Relaxed point defects in Mg3ZnN (Pm-3m)

Each is one defect in a periodic cell, named by the atoms that it adds and removes. Nearby atoms may have rearranged, and its site needn't be the most stable one. Unless it was free, the lattice is the bulk crystal's, which may come from another functional.

One interstitial H atom (HMg24N8Zn8), relaxed in r2SCAN with the lattice free:
41
Lattice="0 8.4981 0 0 0 8.4981 8.5101 8.4981 8.4981" pbc="T T T"
Mg 0.001 2.085 2.082
Mg 0.001 6.373 2.082
H 1.832 4.229 4.226
Mg 2.12 6.402 4.226
Zn 0.008 8.478 4.226
Mg 2.12 10.553 4.226
N 2.131 6.34 6.337
Mg 4.263 6.345 6.342
N 2.131 10.616 6.337
Mg 4.263 10.61 6.342
Mg 0.001 2.085 6.369
Mg 2.12 4.229 6.399
Mg 0.001 6.373 6.369
Mg 2.146 8.478 6.359
Zn 0.008 4.229 8.475
Mg 2.146 6.362 8.475
Zn 0.006 8.478 8.475
Zn 4.256 8.478 8.475
Mg 2.146 10.593 8.475
Mg 6.371 10.598 8.475
Zn 4.262 12.727 8.475
Mg 6.371 14.855 8.475
Mg 2.12 4.229 10.55
N 2.131 6.34 10.612
Mg 4.263 6.345 10.607
Mg 2.146 8.478 10.59
Mg 6.371 8.478 10.595
N 2.131 10.616 10.612
Mg 4.263 10.61 10.607
N 6.385 10.609 10.606
Mg 6.42 12.727 10.565
N 6.385 14.844 10.606
Zn 4.262 8.478 12.724
Mg 6.42 10.568 12.724
Zn 4.319 12.727 12.724
Zn 8.488 12.727 12.724
Mg 6.42 14.885 12.724
N 6.385 10.609 14.841
N 6.385 14.844 14.841
Mg 6.371 8.478 14.852
Mg 6.42 12.727 14.882
